Relaxed surfaces of CsTe4Y16Ni14Bi14 (Pm)

Miller indices refer to the conventional cell with roughly a = 7.8 Å, b = 4.5 Å, c = 34.9 Å, beta = 89.9°. A slab's termination, or an adsorbate's site, needn't be the most stable one. Unless it was free, the lattice is the bulk crystal's, which may come from another functional.

A (211) slab (56 Bi, 4 Cs, 56 Ni, 16 Te and 64 Y atoms), relaxed in r2SCAN+rVV10 with the first 75 atoms held:
196
Lattice="11.9865 0 0 3.4552 34.9823 0 0 0 28.6153" pbc="T T F"
Ni 10.29 18.451 12.081
Bi 12.861 24.971 12.135
Y 5.148 8.178 12.203
Ni 7.721 14.709 12.261
Bi 10.291 21.229 12.315
Y 2.592 4.333 12.391
Ni 5.151 10.967 12.441
Cs 11.983 0.032 12.494
Bi 7.721 17.484 12.495
Ni 2.581 7.193 12.619
Y 12.855 30.694 12.609
Bi 5.151 13.74 12.675
Y 10.292 26.789 12.784
Bi 2.582 9.996 12.855
Bi 11.998 6.268 13.036
Y 7.722 23.045 12.964
Ni 10.292 29.513 13.014
Y 5.152 19.297 13.144
Te 9.423 2.745 13.229
Ni 7.722 25.82 13.198
Te 10.282 32.174 13.226
Y 2.582 15.55 13.323
Ni 5.153 22.071 13.378
Bi 7.724 28.601 13.434
Y 11.999 11.801 13.503
Ni 2.583 18.327 13.558
Bi 5.153 24.847 13.612
Y 9.431 8.053 13.685
Ni 12 14.585 13.738
Y 6.847 4.219 13.842
Bi 2.583 21.104 13.792
Ni 9.43 10.843 13.919
Bi 12 17.36 13.973
Ni 6.86 7.069 14.096
Y 5.159 30.555 14.1
Bi 9.431 13.616 14.153
Bi 6.861 9.87 14.332
Y 14.57 26.667 14.261
Y 12.001 22.92 14.441
Bi 4.291 6.152 14.515
Ni 14.57 29.387 14.49
Y 9.431 19.173 14.621
Te 1.726 2.598 14.717
Ni 12.002 25.696 14.676
Te 14.581 32.037 14.726
Y 6.861 15.426 14.801
Ni 9.432 21.946 14.855
Bi 12.001 28.482 14.91
Y 4.292 11.676 14.981
Ni 6.862 18.203 15.036
Bi 9.432 24.722 15.09
Y 1.72 7.929 15.158
Ni 4.292 14.46 15.216
Y 11.151 4.084 15.346
Bi 6.862 20.98 15.27
Ni 1.722 10.719 15.396
Cs 12.01 34.766 15.449
Bi 4.293 17.236 15.45
Ni 11.139 6.944 15.574
Bi 1.723 13.492 15.63
Y 9.426 30.445 15.564
Y 6.863 26.54 15.739
Bi 11.14 9.747 15.81
Y 4.293 22.796 15.919
Bi 8.57 6.02 15.991
Ni 6.864 29.264 15.969
Y 13.71 19.048 16.098
Te 5.995 2.497 16.184
Ni 4.294 25.571 16.153
Te 6.854 31.925 16.181
Y 11.14 15.301 16.278
Ni 13.711 21.822 16.333
Bi 4.295 28.352 16.389
Y 8.57 11.552 16.458
Ni 11.141 18.078 16.513
Te 8.724 5.294 8.261
Te 9.373 32.172 8.327
Y 11.957 30.83 8.402
Y 9.459 27.061 8.459
Y 6.902 23.363 8.653
Y 4.331 19.644 8.839
Ni 9.443 29.684 8.817
Bi 6.87 28.827 8.884
Y 1.764 15.91 9.018
Bi 4.328 25.153 9.007
Ni 6.937 26.077 8.983
Y 11.184 12.19 9.174
Bi 13.748 21.434 9.198
Ni 4.375 22.379 9.161
Y 8.562 8.261 9.339
Ni 13.796 18.651 9.342
Bi 11.183 17.702 9.386
Cs 3.651 0.228 9.523
Ni 11.23 14.92 9.517
Bi 8.615 13.968 9.569
Y 6.026 4.924 9.704
Bi 6.078 10.282 9.705
Ni 8.669 11.191 9.68
Y 13.763 26.917 9.714
Y 4.328 30.5 9.656
Y 11.211 23.218 9.907
Bi 3.446 6.59 9.96
Ni 6.064 7.57 9.964
Y 8.648 19.486 10.097
Ni 13.716 29.642 10.135
Te 13.867 32.302 10.072
Te 0.836 3.092 10.246
Y 6.08 15.748 10.276
Ni 11.158 26.01 10.27
Ni 8.596 22.29 10.448
Y 3.525 12.003 10.452
Bi 11.195 28.73 10.538
Ni 6.03 18.558 10.624
Y 0.979 8.311 10.678
Bi 8.653 25.018 10.694
Ni 3.464 14.82 10.803
Y 10.335 4.54 10.888
Bi 6.083 21.294 10.871
Ni 12.879 11.089 10.985
Bi 3.515 17.556 11.049
Y 8.58 30.745 11.108
Bi 12.936 13.814 11.224
Ni 10.272 7.388 11.292
Bi 10.353 10.077 11.338
Y 6.015 26.843 11.3
Y 3.448 23.145 11.463
Y 12.871 19.414 11.647
Ni 5.976 29.567 11.55
Te 5.941 32.209 11.575
Te 5.217 2.838 11.683
Bi 7.757 6.397 11.712
Ni 3.396 25.932 11.695
Y 10.305 15.668 11.828
Ni 12.823 22.217 11.879
Y 7.74 11.923 12
Bi 3.421 28.649 11.99
Bi 13.72 24.592 16.535
Y 6.026 7.844 16.675
Ni 8.545 14.352 16.721
Bi 11.144 20.852 16.717
Y 3.439 4.014 16.9
Ni 5.977 10.619 16.919
Bi 8.569 17.109 16.901
Ni 3.422 6.835 17.094
Bi 5.992 13.372 17.089
Y 11.075 26.409 17.179
Y 13.713 30.44 17.159
Bi 3.422 9.622 17.275
Bi 0.847 5.961 17.414
Y 8.521 22.695 17.392
Ni 11.183 29.125 17.467
Te 10.152 2.326 17.641
Y 5.944 18.962 17.573
Ni 8.557 25.453 17.685
Y 3.366 15.225 17.753
Te 11.074 31.721 17.765
Y 12.788 11.492 17.926
Ni 5.993 21.706 17.856
Bi 8.593 28.209 17.917
Ni 3.419 17.967 18.041
Y 10.208 7.788 18.09
Y 7.675 4.061 18.188
Ni 12.834 14.23 18.225
Bi 6.016 24.46 18.15
Bi 3.434 20.734 18.335
Ni 10.274 10.517 18.422
Y 6.073 30.036 18.384
Bi 12.839 16.998 18.52
Cs 7.866 34.685 18.468
Ni 7.739 6.752 18.59
Y 3.497 26.224 18.647
Bi 10.261 13.265 18.709
Y 12.891 22.506 18.813
Ni 3.331 28.95 18.756
Bi 7.696 9.566 18.91
Ni 12.751 25.344 18.9
Y 10.306 18.774 18.989
Bi 5.198 5.917 19.086
Ni 10.193 21.62 19.096
Y 7.723 15.04 19.185
Bi 12.925 27.993 19.184
Ni 7.616 17.885 19.275
Y 5.144 11.304 19.376
Y 11.842 3.877 19.46
Ni 5.035 14.152 19.459
Bi 10.366 24.283 19.488
Te 2.6 2.897 19.585
Y 2.586 7.521 19.565
Ni 2.466 10.406 19.633
Te 3.697 31.273 19.577
Bi 7.785 20.55 19.681
Ni 11.83 6.736 19.783
Bi 5.203 16.819 19.861
Bi 2.621 13.08 20.043
Bi 12.057 9.365 20.225
Bi 9.435 5.707 20.375

A (21-3) slab (56 Bi, 4 Cs, 56 Ni, 16 Te and 64 Y atoms), relaxed in r2SCAN+rVV10 with the first 74 atoms held:
196
Lattice="11.9865 0 0 1.728 35.9839 0 0 0 27.4756" pbc="T T F"
Ni 8.561 9.409 11.881
Ni 3.424 13.284 11.91
Ni 10.273 17.126 11.947
Ni 5.135 20.97 11.984
Ni 11.984 24.814 12.02
Ni 6.846 28.665 12.055
Ni 1.708 32.46 12.104
Te 11.124 5.041 12.482
Y 8.549 6.634 12.577
Bi 5.993 8.682 12.578
Y 3.421 10.571 12.601
Bi 0.855 12.502 12.62
Y 10.271 14.42 12.639
Cs 1.698 2.237 12.679
Bi 7.703 16.348 12.656
Y 5.134 18.27 12.674
Bi 2.566 20.192 12.693
Y 11.983 22.117 12.71
Bi 9.414 24.038 12.729
Y 6.845 25.966 12.745
Bi 4.277 27.881 12.766
Y 1.708 29.811 12.782
Bi 11.126 31.736 12.801
Y 8.562 33.8 12.788
Te 5.997 35.406 12.892
Ni 0.854 9.777 13.317
Ni 7.703 13.651 13.346
Ni 2.565 17.494 13.383
Ni 9.414 21.337 13.42
Ni 4.276 25.182 13.456
Ni 11.125 29.032 13.491
Ni 5.986 32.825 13.54
Te 3.427 5.391 13.935
Y 0.865 7.001 14.042
Bi 10.271 9.041 14.015
Y 7.704 10.939 14.042
Bi 5.133 12.869 14.057
Y 2.565 14.788 14.076
Bi 11.982 16.715 14.093
Y 9.413 18.637 14.111
Bi 6.845 20.56 14.129
Y 4.275 22.485 14.146
Bi 1.707 24.405 14.165
Y 11.124 26.334 14.182
Bi 8.555 28.249 14.202
Y 5.986 30.181 14.217
Bi 3.417 32.109 14.233
Y 12.829 34.178 14.207
Te 10.256 35.778 14.304
Ni 5.133 10.145 14.753
Ni 11.982 14.019 14.782
Ni 6.844 17.862 14.819
Ni 1.706 21.705 14.856
Ni 8.555 25.55 14.893
Ni 3.418 29.401 14.928
Ni 10.266 33.195 14.977
Te 7.696 5.777 15.355
Y 5.12 7.37 15.449
Bi 2.564 9.417 15.451
Y 11.979 11.307 15.474
Bi 9.413 13.238 15.493
Y 6.843 15.155 15.511
Bi 4.275 17.083 15.529
Y 1.706 19.005 15.547
Cs 10.256 2.973 15.552
Bi 11.124 20.928 15.565
Y 8.554 22.853 15.583
Bi 5.986 24.773 15.602
Y 3.417 26.702 15.618
Bi 12.835 28.617 15.639
Y 10.266 30.547 15.655
Bi 7.698 32.472 15.674
Y 5.133 34.536 15.661
Te 0.841 0.158 15.765
Te 10.02 4.709 7.645
Bi 4.977 7.747 8.194
Bi 11.816 11.434 8.215
Bi 6.677 15.253 8.244
Bi 1.546 19.078 8.28
Bi 8.406 22.908 8.316
Te 5.19 33.917 8.29
Y 2.54 9.672 8.444
Bi 3.29 26.729 8.354
Bi 10.212 30.516 8.421
Y 9.376 13.485 8.476
Y 4.24 17.322 8.514
Y 7.618 6.011 8.592
Y 11.095 21.158 8.551
Y 5.971 24.992 8.586
Y 12.869 28.806 8.622
Y 7.764 32.496 8.626
Ni 12.001 8.847 9.222
Ni 6.873 12.674 9.246
Ni 1.739 16.479 9.269
Ni 8.592 20.307 9.305
Ni 3.463 24.136 9.343
Ni 10.334 27.952 9.38
Cs 5.071 1.404 9.494
Te 2.422 4.351 9.542
Ni 5.188 31.695 9.465
Y 11.841 5.856 9.678
Bi 9.461 8.106 9.705
Y 6.82 9.823 9.71
Bi 4.332 11.824 9.708
Y 1.693 13.601 9.72
Bi 11.192 15.642 9.718
Y 8.544 17.437 9.758
Bi 6.059 19.474 9.752
Y 3.412 21.275 9.795
Bi 12.915 23.309 9.788
Y 10.272 25.114 9.83
Bi 7.79 27.143 9.823
Y 5.15 28.948 9.87
Bi 2.658 30.971 9.917
Y 11.999 32.788 9.919
Te 9.509 34.552 9.9
Ni 4.242 9.091 10.482
Ni 11.104 12.956 10.486
Ni 5.966 16.787 10.528
Ni 12.819 20.62 10.567
Ni 7.687 24.457 10.605
Ni 2.56 28.284 10.649
Ni 9.428 32.053 10.739
Y 4.205 6.192 11.043
Te 6.818 4.615 11.065
Bi 1.722 8.271 11.155
Y 11.155 10.24 11.187
Bi 8.573 12.105 11.207
Y 6.014 14.068 11.211
Bi 3.434 15.932 11.231
Y 0.88 17.903 11.238
Bi 10.289 19.769 11.266
Y 7.733 21.743 11.272
Bi 5.158 23.61 11.302
Y 2.6 25.579 11.309
Bi 12.017 27.447 11.341
Y 4.28 33.445 11.299
Te 13.624 34.964 11.319
Y 9.448 29.403 11.357
Bi 6.867 31.301 11.415
Ni 9.387 10.556 16.169
Ni 4.244 14.405 16.222
Ni 11.091 18.26 16.255
Ni 5.953 22.106 16.29
Ni 12.801 25.949 16.326
Ni 7.664 29.789 16.364
Ni 2.527 33.548 16.372
Y 9.467 7.884 16.745
Te 11.882 6.046 16.794
Y 4.302 11.716 16.902
Y 11.143 15.586 16.927
Bi 6.857 9.703 16.952
Bi 1.685 13.548 17.043
Y 6.005 19.439 16.964
Y 12.856 23.285 17.001
Y 7.723 27.129 17.037
Bi 8.525 17.396 17.081
Bi 3.387 21.238 17.119
Y 2.563 30.946 17.064
Bi 11.933 32.758 17.137
Y 9.395 35.035 17.062
Bi 10.239 25.082 17.154
Bi 5.106 28.922 17.176
Ni 1.565 10.879 17.432
Ni 8.446 14.734 17.472
Ni 3.314 18.573 17.507
Ni 10.163 22.418 17.543
Te 5.042 0.367 17.605
Ni 5.024 26.262 17.58
Ni 11.86 30.097 17.622
Ni 6.695 33.855 17.666
Y 1.52 8.151 18.027
Y 8.57 12.052 18.261
Y 3.404 15.908 18.307
Y 10.24 19.765 18.342
Cs 6.142 3.773 18.36
Te 4.222 7.09 18.363
Bi 11.097 10.197 18.435
Y 5.102 23.611 18.378
Y 11.954 27.453 18.419
Y 13.618 35.151 18.395
Y 6.811 31.288 18.451
Bi 6.02 14.116 18.561
Bi 0.876 17.992 18.604
Bi 7.721 21.844 18.647
Ni 6.147 11.504 18.714
Bi 2.584 25.685 18.684
Bi 9.43 29.517 18.723
Bi 4.221 33.296 18.686
Ni 0.979 15.391 18.765
Ni 7.821 19.24 18.799
Ni 2.682 23.082 18.837
Ni 9.532 26.917 18.88
Ni 4.362 30.714 18.925
Ni 11.244 34.429 18.936
Te 9.4 0.884 18.983

A (011) slab (42 Bi, 3 Cs, 42 Ni, 12 Te and 48 Y atoms), relaxed in r2SCAN+rVV10 with the first 53 atoms held:
147
Lattice="7.8414 0 0 0.0409 35.1525 0 0 0 29.7514" pbc="T T F"
Bi 2.634 13.593 12.446
Ni 0.02 14.515 12.566
Te 1.346 32.135 12.571
Y 5.247 15.435 12.685
Bi 0.021 17.277 12.925
Ni 5.249 18.198 13.044
Y 2.635 19.122 13.165
Te 6.543 2.482 13.286
Bi 5.249 20.962 13.404
Y 1.342 3.981 13.481
Ni 2.636 21.883 13.524
Y 7.863 22.811 13.644
Bi 3.94 5.955 13.738
Ni 1.325 6.826 13.851
Bi 2.636 24.646 13.883
Y 6.555 7.764 13.973
Ni 7.864 25.573 14.003
Y 5.251 26.496 14.123
Bi 1.326 9.615 14.214
Ni 6.554 10.54 14.334
Bi 7.863 28.346 14.364
Y 3.94 11.453 14.453
Ni 5.251 29.207 14.476
Y 2.646 30.326 14.622
Bi 6.555 13.301 14.693
Ni 3.941 14.223 14.813
Te 5.236 31.853 14.82
Y 1.327 15.142 14.933
Bi 3.942 16.985 15.172
Cs 7.877 34.6 15.177
Ni 1.328 17.906 15.292
Y 6.555 18.83 15.412
Te 2.638 2.168 15.531
Y 5.226 3.696 15.73
Bi 1.329 20.67 15.651
Ni 6.556 21.59 15.771
Y 3.942 22.518 15.892
Bi 0.018 5.655 15.984
Ni 5.245 6.533 16.099
Bi 6.557 24.353 16.13
Y 2.629 7.472 16.221
Ni 3.943 25.28 16.251
Y 1.328 26.206 16.371
Bi 5.246 9.322 16.461
Ni 2.633 10.248 16.582
Bi 3.946 28.048 16.611
Y 0.018 11.16 16.7
Ni 1.329 28.912 16.723
Bi 2.634 13.008 16.941
Y 6.548 30.048 16.871
Ni 0.02 13.931 17.061
Te 1.346 31.551 17.066
Y 5.247 14.85 17.18
Bi 0.059 17.959 8.324
Y 5.449 16.061 8.456
Te 6.762 3.543 8.579
Y 2.657 19.741 8.745
Bi 5.254 21.581 8.74
Ni 5.26 18.789 8.771
Bi 3.935 6.69 9.135
Ni 2.657 22.461 9.234
Y 0.037 23.39 9.205
Bi 2.64 25.239 9.213
Y 1.482 4.693 9.37
Y 6.564 8.348 9.538
Bi 1.306 10.257 9.545
Ni 1.36 7.502 9.633
Ni 0.054 26.115 9.714
Y 5.255 27.046 9.675
Bi 0.036 28.877 9.772
Te 5.159 32.149 9.835
Y 3.863 12.079 9.946
Ni 6.569 11.088 10.048
Bi 6.568 13.79 10.145
Ni 5.276 29.669 10.195
Y 2.605 30.711 10.249
Cs 7.451 0.148 10.32
Ni 3.962 14.83 10.346
Y 1.275 15.697 10.316
Bi 3.88 17.547 10.695
Ni 1.349 18.484 10.803
Y 6.533 19.418 10.904
Te 2.717 2.646 11.096
Y 5.284 4.302 11.088
Bi 1.298 21.23 11.174
Ni 6.588 22.194 11.268
Y 3.924 23.088 11.368
Bi 7.829 6.26 11.559
Ni 5.258 7.149 11.591
Bi 6.528 24.906 11.644
Y 2.618 8.089 11.739
Ni 3.976 25.857 11.745
Y 1.318 26.752 11.864
Bi 5.21 9.906 11.963
Ni 2.661 10.883 12.064
Y 0.026 11.73 12.203
Bi 3.932 28.567 12.156
Ni 1.329 29.475 12.271
Y 6.529 30.622 12.333
Bi 7.851 16.673 17.414
Ni 5.286 17.626 17.559
Y 2.627 18.521 17.69
Te 6.629 1.834 17.787
Bi 5.226 20.354 17.884
Ni 2.669 21.311 18.036
Y 1.401 3.386 18.115
Bi 3.914 5.409 18.174
Y 7.847 22.198 18.166
Ni 1.344 6.26 18.372
Bi 2.608 24.027 18.359
Y 6.554 7.219 18.455
Ni 0.056 24.974 18.505
Y 5.241 25.867 18.621
Bi 1.336 9.017 18.686
Ni 6.608 9.995 18.834
Bi 7.852 27.702 18.809
Y 3.977 10.867 18.95
Ni 5.259 28.606 18.936
Bi 6.518 12.772 19.228
Y 2.637 29.716 19.168
Ni 3.923 13.638 19.333
Y 1.414 14.597 19.423
Te 5.269 31.24 19.415
Ni 1.391 17.411 19.606
Bi 4.008 16.407 19.81
Y 6.597 18.268 19.848
Y 5.354 3.366 19.953
Ni 6.588 21.045 20.073
Cs 0.63 33.949 20.052
Bi 1.346 20.081 20.33
Y 3.961 21.935 20.333
Te 2.79 2.06 20.446
Ni 5.275 6.122 20.353
Ni 3.975 24.698 20.534
Bi 0.009 5.218 20.643
Y 2.645 6.9 20.667
Bi 6.56 23.726 20.795
Y 1.33 25.579 20.811
Ni 2.694 9.74 20.88
Ni 1.361 28.254 20.983
Bi 5.24 8.728 21.139
Y 7.84 10.521 21.136
Bi 3.951 27.362 21.192
Y 6.514 29.254 21.242
Ni 0.21 13.088 21.302
Bi 2.67 12.372 21.465
Te 1.24 30.58 21.918

A (11-1) slab (42 Bi, 3 Cs, 42 Ni, 12 Te and 48 Y atoms), relaxed in r2SCAN+rVV10 with the first 55 atoms held:
147
Lattice="9.0573 0 0 -2.2332 35.0815 0 0 0 28.0785" pbc="T T F"
Ni 2.279 11.003 11.937
Ni 6.808 11.003 11.937
Bi 0.016 21.3 12.09
Bi 4.545 21.3 12.089
Y 2.276 8.221 12.25
Y 6.809 8.221 12.252
Ni 0.015 18.53 12.403
Ni 4.544 18.53 12.403
Bi 2.282 28.84 12.554
Bi 6.808 28.845 12.552
Y 0.014 15.761 12.715
Y 4.543 15.761 12.715
Te 6.799 2.927 12.846
Te 2.284 2.906 12.856
Ni 2.28 26.067 12.867
Ni 6.809 26.068 12.867
Y 2.279 23.299 13.18
Y 6.808 23.299 13.18
Bi 0.014 10.223 13.342
Bi 4.542 10.222 13.342
Y 0.022 30.978 13.632
Y 4.535 30.991 13.622
Ni 0.013 7.427 13.658
Ni 4.541 7.428 13.657
Bi 2.278 17.755 13.807
Bi 6.807 17.755 13.807
Y 0.028 4.578 13.989
Y 4.525 4.584 13.97
Ni 2.277 14.987 14.12
Ni 6.806 14.987 14.12
Bi 0.014 25.285 14.272
Bi 4.543 25.285 14.272
Y 2.277 12.211 14.433
Y 6.805 12.211 14.433
Ni 0.013 22.517 14.585
Ni 4.542 22.517 14.585
Te 2.265 32.654 14.747
Te 6.82 32.645 14.764
Y 0.012 19.751 14.897
Y 4.541 19.751 14.897
Bi 2.276 6.703 15.056
Bi 6.804 6.694 15.057
Ni 2.278 30.002 15.055
Ni 6.805 30.001 15.055
Y 2.277 27.286 15.362
Y 6.804 27.288 15.361
Bi 0.012 14.21 15.524
Bi 4.54 14.21 15.524
Cs 6.784 0.473 15.749
Ni 0.011 11.444 15.836
Ni 4.54 11.444 15.837
Bi 2.276 21.741 15.989
Bi 6.805 21.741 15.989
Y 0.008 8.663 16.149
Y 4.541 8.662 16.152
Te 4.443 4.49 7.918
Te 0.077 4.364 7.968
Bi 2.278 20.749 8.179
Y -0.074 7.433 8.524
Y 4.636 7.521 8.536
Ni 2.28 18.116 8.724
Bi 0.303 28.225 8.683
Bi 4.267 28.224 8.681
Ni 6.809 17.675 8.782
Y 2.278 15.149 8.876
Y 6.809 15.097 8.895
Bi 2.271 9.657 9.241
Ni 0.015 25.644 9.192
Ni 4.547 25.641 9.194
Bi 6.823 9.724 9.335
Y 0.048 22.725 9.274
Y 4.512 22.72 9.277
Y 6.813 30.132 9.668
Bi 0.061 17.237 9.816
Bi 4.499 17.234 9.814
Y 2.289 30.415 9.781
Y 6.778 4.403 9.904
Ni 6.813 7.021 9.952
Ni 2.275 7.053 10.016
Y 2.285 4.35 10.082
Ni 0.037 14.484 10.246
Ni 4.523 14.482 10.247
Bi 6.809 24.789 10.206
Bi 2.28 24.809 10.254
Y 0.033 11.659 10.38
Y 4.528 11.654 10.381
Ni 2.278 22.084 10.689
Ni 6.813 22.097 10.742
Te -0.073 32.067 10.702
Te 4.652 32.082 10.704
Y 6.808 19.292 10.944
Y 2.281 19.307 10.999
Ni 0.011 29.472 11.158
Ni 4.554 29.477 11.154
Bi 0.009 6.192 11.332
Bi 4.543 6.209 11.324
Y 0.006 26.785 11.48
Y 4.554 26.785 11.48
Bi 2.28 13.692 11.629
Bi 6.808 13.686 11.645
Cs -2.147 35.037 11.69
Ni 2.268 19.024 16.331
Ni 6.814 19.024 16.331
Bi 4.537 29.282 16.349
Bi 0.003 29.248 16.353
Y 2.312 16.238 16.643
Y 6.77 16.238 16.644
Te 0.033 3.275 16.793
Te 4.532 3.309 16.814
Ni 0.011 26.535 16.792
Ni 4.542 26.539 16.802
Y 4.543 23.74 17.104
Y 0.01 23.754 17.079
Bi 2.279 10.595 17.29
Bi 6.799 10.594 17.292
Y 2.216 31.423 17.542
Ni 2.28 7.83 17.576
Ni 6.799 7.825 17.572
Y 6.788 31.451 17.558
Y 2.244 5.125 17.728
Y 6.845 5.111 17.732
Bi 0.013 18.12 17.738
Bi 4.542 18.28 17.851
Ni 0.012 15.398 18.049
Ni 4.54 15.451 18.105
Y 0.011 12.691 18.292
Y 4.54 12.718 18.294
Bi 2.302 25.718 18.292
Bi 6.781 25.725 18.296
Ni 2.138 22.952 18.376
Ni 6.947 22.955 18.377
Ni 4.505 30.442 18.643
Y 2.077 20.217 18.747
Y 7.009 20.217 18.746
Ni -0.015 30.27 18.685
Bi 0.011 7.116 18.866
Bi 4.543 7.087 18.852
Te 4.481 32.896 19.006
Y 0.019 27.719 19.077
Y 4.534 27.787 19.063
Ni 2.282 12.127 19.433
Ni 6.799 12.127 19.434
Bi 2.263 14.723 19.427
Bi 6.817 14.723 19.427
Te -0.056 32.554 19.433
Cs 4.03 0.606 19.459
Bi 0.014 22.222 19.925

A (21-2) slab (56 Bi, 4 Cs, 56 Ni, 16 Te and 64 Y atoms), relaxed in r2SCAN+rVV10 with the first 72 atoms held:
196
Lattice="11.9865 0 0 5.1564 35.3651 0 0 0 27.9656" pbc="T T F"
Bi 4.291 6.462 11.941
Bi 3.434 21.505 11.878
Ni 7.714 29.948 11.938
Ni 8.571 14.931 11.998
Y 1.72 8.344 12.118
Y 12.851 23.426 12.05
Bi 10.283 25.333 12.226
Bi 11.14 10.267 12.293
Ni 3.434 18.758 12.347
Y 7.713 27.258 12.398
Y 8.57 12.176 12.468
Bi 6.002 14.097 12.642
Bi 5.144 29.178 12.571
Ni 10.282 22.587 12.695
Y 14.556 31.242 12.713
Ni 11.139 7.494 12.767
Y 3.433 16.011 12.816
Te 11.984 32.829 12.939
Te 1.726 3.072 13.027
Bi 12.851 17.926 12.99
Ni 5.145 26.422 13.043
Ni 6.002 11.353 13.111
Y 10.282 19.843 13.164
Y 11.151 4.668 13.263
Bi 7.713 21.755 13.339
Bi 8.57 6.704 13.403
Ni 11.993 30.2 13.4
Ni 12.85 15.18 13.459
Y 5.144 23.676 13.512
Y 6.002 8.594 13.583
Bi 14.562 25.583 13.688
Bi 3.432 10.516 13.755
Ni 7.713 19.008 13.808
Y 12.85 12.426 13.93
Y 11.993 27.506 13.861
Bi 9.425 29.422 14.036
Bi 10.281 14.347 14.103
Ni 3.431 7.744 14.228
Ni 14.561 22.837 14.157
Y 6.861 31.481 14.191
Y 7.712 16.261 14.277
Cs 8.555 0.531 14.441
Te 16.283 33.073 14.425
Te 5.995 3.342 14.473
Bi 5.143 18.176 14.452
Ni 9.424 26.671 14.505
Ni 10.28 11.603 14.572
Y 14.561 20.093 14.625
Y 3.419 4.921 14.696
Bi 11.992 22.005 14.8
Bi 12.85 6.962 14.864
Ni 5.143 15.43 14.921
Ni 16.272 30.448 14.861
Y 10.278 8.844 15.041
Y 9.423 23.926 14.973
Bi 6.854 25.833 15.149
Bi 7.712 10.767 15.216
Ni 11.992 19.258 15.27
Y 4.284 27.758 15.321
Y 5.142 12.676 15.391
Bi 13.702 29.678 15.494
Bi 2.574 14.597 15.565
Ni 6.854 23.087 15.618
Y 11.127 31.742 15.636
Ni 7.711 7.994 15.69
Y 11.991 16.511 15.739
Te 10.284 3.572 15.95
Bi 9.422 18.426 15.913
Te 8.555 33.329 15.862
Ni 2.573 11.853 16.033
Ni 13.703 26.922 15.966
Y 6.853 20.343 16.087
Bi 4.89 13.321 8.22
Bi 4.205 28.305 8.195
Te 11.142 31.677 8.209
Te 0.715 2.599 8.479
Bi 11.887 17.137 8.507
Y 13.768 30.331 8.484
Ni 10.15 6.699 8.649
Y 2.546 15.417 8.588
Ni 9.22 21.562 8.641
Cs 9.202 35.05 8.729
Bi 7.651 6.048 8.847
Bi 6.692 20.926 8.75
Ni 5.012 10.769 8.924
Y 9.416 19.06 8.88
Ni 4.151 25.755 8.853
Bi 13.629 24.76 9.147
Y 10.3 4.146 9.211
Bi 2.512 9.766 9.216
Y 4.28 22.961 9.199
Y 5.158 7.905 9.257
Ni 11.994 14.467 9.289
Ni 11.134 29.394 9.253
Y 11.147 26.737 9.513
Bi 8.552 28.562 9.541
Y 11.986 11.717 9.576
Bi 9.399 13.557 9.553
Ni 6.87 18.294 9.636
Te 5.095 3.089 9.677
Y 6.835 15.412 9.844
Y 5.987 30.445 9.787
Te 15.503 32.254 9.929
Ni 2.593 7.173 10.04
Bi 4.35 17.457 10.018
Ni 13.736 22.163 9.966
Y 13.702 19.247 10.195
Y 2.451 4.173 10.349
Bi 11.22 21.279 10.305
Ni 8.583 25.992 10.314
Bi 12.053 6.364 10.409
Ni 9.428 10.981 10.378
Ni 4.26 14.697 10.547
Ni 15.419 29.652 10.529
Y 8.535 23.109 10.594
Bi 6.053 25.116 10.635
Y 9.371 8.113 10.687
Bi 6.878 10.083 10.723
Ni 11.134 18.524 10.909
Y 15.402 26.951 10.948
Y 4.267 11.927 11.022
Bi 13.719 13.834 11.207
Ni 5.96 22.373 11.23
Bi 12.866 28.881 11.167
Y 10.288 30.96 11.21
Ni 6.81 7.287 11.287
Y 11.135 15.74 11.336
Te 7.66 32.502 11.337
Cs 0.043 0.051 11.366
Bi 8.578 17.62 11.545
Te 9.368 2.786 11.641
Ni 1.658 11.118 11.623
Ni 12.791 26.16 11.579
Y 6.802 4.44 11.687
Y 6.02 19.607 11.69
Y 7.696 5.156 16.294
Bi 5.175 7.256 16.283
Bi 4.334 22.275 16.26
Ni 8.546 30.69 16.276
Ni 9.398 15.722 16.393
Y 2.578 9.114 16.506
Y 13.723 24.154 16.451
Bi 11.182 26.064 16.588
Bi 12.021 11.02 16.651
Ni 4.243 19.536 16.734
Y 8.613 27.984 16.783
Bi 6.025 29.833 16.817
Y 9.46 12.955 16.868
Bi 6.881 14.841 16.957
Ni 11.96 8.32 17.12
Ni 11.112 23.376 17.077
Y 15.377 32.029 17.123
Y 4.262 16.793 17.214
Te 2.406 3.76 17.344
Ni 5.999 27.142 17.409
Y 11.976 5.571 17.476
Ni 6.843 12.134 17.492
Bi 13.661 18.603 17.498
Y 11.148 20.656 17.523
Cs 5.229 1.179 17.634
Ni 12.733 30.898 17.595
Te 12.837 33.463 17.605
Ni 13.606 15.885 17.678
Bi 9.409 7.413 17.816
Bi 8.528 22.441 17.805
Y 6.071 24.466 17.937
Y 6.925 9.395 18.008
Ni 8.469 19.724 18.016
Bi 15.403 26.344 18.199
Y 12.803 28.297 18.191
Bi 4.272 11.303 18.266
Y 13.661 13.236 18.274
Ni 4.164 8.592 18.406
Ni 15.355 23.626 18.37
Y 7.758 32.014 18.444
Bi 10.283 30.168 18.538
Y 8.593 17.017 18.628
Y 4.006 5.815 18.726
Bi 11.163 15.161 18.671
Ni 10.242 27.405 18.679
Ni 11.081 12.385 18.751
Y 3.404 20.88 18.917
Ni 5.318 31.02 18.947
Ni 6.121 16.28 19.022
Bi 6.016 18.958 19.028
Te 6.625 4.561 19.054
Y 10.142 24.657 19.21
Bi 1.615 7.837 19.348
Y 10.974 9.61 19.257
Ni 12.979 20.346 19.335
Bi 12.838 22.951 19.4
Y 5.313 28.453 19.537
Y 6.097 13.453 19.604
Te 5.129 33.263 19.641
Bi 8.574 11.653 19.726
Bi 7.76 26.648 19.656
